Relaxed crystal structures

VO(AsO4) (Cc), relaxed in r2SCAN:
{"group": "Cc", "cell": {"a": 6.68, "b": 8.16, "c": 7.574, "beta": 117.27}, "sites": [["V", "4a", 0, 0.518, 0.042], ["As", "4a", 0.0015, 0.184, 0.2519], ["O", "4a", -0.0012, 0.5846, 0.2368], ["O", "4a", 0.2001, 0.0603, 0.4142], ["O", "4a", 0.792, 0.067, 0.0826], ["O", "4a", 0.0999, 0.3012, 0.1246], ["O", "4a", 0.8936, 0.2968, 0.3737]]}

CuV2O6 (P-1), relaxed in r2SCAN:
{"group": "P-1", "cell": {"a": 5.212, "b": 3.592, "c": 6.681, "alpha": 93.5, "beta": 99.2, "gamma": 115.32}, "sites": [["Cu", "1a", 0, 0, 0], ["V", "2i", 0.548, 0.7602, 0.319], ["O", "2i", 0.8651, 0.9459, 0.248], ["O", "2i", 0.2825, 0.5681, 0.1123], ["O", "2i", 0.5313, 0.2579, 0.3986]]}

Ag2V2O7 (C2/m), relaxed in r2SCAN:
{"group": "C2/m", "cell": {"a": 7.792, "b": 8.85, "c": 4.984, "beta": 109.82}, "sites": [["Ag", "4h", 0, 0.3094, 0.5], ["V", "4i", 0.2006, 0, 0.9149], ["O", "2a", 0, 0, 0], ["O", "4i", 0.3825, 0, 0.2374], ["O", "8j", 0.2045, 0.1557, 0.7256]]}

LiGeSbO5 (P-1), relaxed in r2SCAN:
{"group": "P-1", "cell": {"a": 5.343, "b": 5.546, "c": 7.228, "alpha": 106.07, "beta": 104.32, "gamma": 104.89}, "sites": [["Li", "2i", 0.3095, 0.6865, 0.294], ["Ge", "2i", 0.3097, 0.6641, 0.7578], ["Sb", "1a", 0, 0, 0], ["Sb", "1b", 0, 0, 0.5], ["O", "2i", -0.0356, 0.3458, 0.1477], ["O", "2i", 0.112, -0.0626, 0.2569], ["O", "2i", 0.2647, 0.8179, 0.575], ["O", "2i", 0.3151, 0.3456, 0.6333], ["O", "2i", 0.3805, 0.1968, 1.0375]]}

VO(AsO4) (P1), relaxed in r2SCAN:
{"group": "P1", "cell": {"a": 5.197, "b": 5.198, "c": 7.721, "alpha": 107.33, "beta": 111.5, "gamma": 95.62}, "sites": [["V", "1a", 0.6435, 0.3036, 0.6622], ["V", "1a", 0.7018, 0.2812, 0.1731], ["As", "1a", 0.3561, 0.6514, 0.9426], ["As", "1a", 0.9877, 0.9262, 0.4766], ["O", "1a", 0.0197, 0.5063, 0.776], ["O", "1a", 0.3242, 0.0865, 0.6484], ["O", "1a", 0.4555, 0.5166, 0.1264], ["O", "1a", 0.3721, 0.989, 0.0505], ["O", "1a", 0.5389, 0.34, 0.454], ["O", "1a", 0.5709, 0.6177, 0.8237], ["O", "1a", 0.7737, 0.9751, 0.5972], ["O", "1a", 0.8023, 0.2531, 1.0008], ["O", "1a", 0.9068, 0.0518, 0.2902], ["O", "1a", 0.9822, 0.5888, 0.389]]}
